Relaxed structures: I4/mcm BaTe2(112) on F-43m GaAs(110)

1 cell of BaTe2(112) on 3 of GaAs(110), with [11-1] along [1-1-2]; the film is strained by +2.1% and −4.0% in the plane and +0.5% along its normal. The learned potential PET-MAD placed the film on the substrate, for up to three pairs of terminations. DFT then relaxed up to 6 Å on each side of the interface, with the rest of the substrate held and the rest of the film rigid, and the same atoms of each slab alone.

The strained slab of I4/mcm BaTe2(112) alone (14 Ba and 28 Te atoms), relaxed in r2SCAN+rVV10:
42
Lattice="3.9949 5.6497 0 -7.9899 5.6497 0 0 0 35.84" pbc="T T F"
Te -2.554 8.786 6.884
Te 3.235 5.886 7.649
Te -2.812 2.146 7.883
Ba -1.708 5.603 7.882
Ba -5.871 8.207 7.879
Te -5.174 4.812 8.635
Te -0.329 3.504 10.223
Ba -7.643 5.74 11.077
Ba -3.646 2.914 11.187
Te -2.546 6.351 11.152
Te -4.801 8.003 11.188
Te 0.967 5.169 12.073
Te -2.011 9.479 13.624
Te -0.255 1.084 14.528
Te -2.537 2.643 14.55
Ba -1.399 6.095 14.53
Ba -5.379 8.922 14.551
Te -4.765 5.537 15.45
Te 0.246 4.197 17.001
Ba -3.122 3.64 17.928
Ba -7.132 6.462 17.906
Te -1.993 7.102 17.904
Te -4.275 8.66 17.927
Te 1.487 5.905 18.827
Te -5.486 4.565 20.377
Te 0.265 1.82 21.281
Te -2.017 3.378 21.303
Ba -0.879 6.83 21.283
Ba -4.859 9.658 21.304
Te -4.245 6.272 22.203
Te 0.766 4.933 23.754
Te -1.502 7.789 24.645
Ba -2.624 4.341 24.683
Ba -6.627 7.194 24.673
Te -3.752 9.409 24.668
Te 1.98 6.627 25.614
Te -4.985 5.266 27.191
Ba -0.499 7.448 27.93
Ba -4.42 10.228 27.946
Te 0.701 2.418 28.087
Te -1.582 4.029 28.097
Te -3.775 6.977 29.019
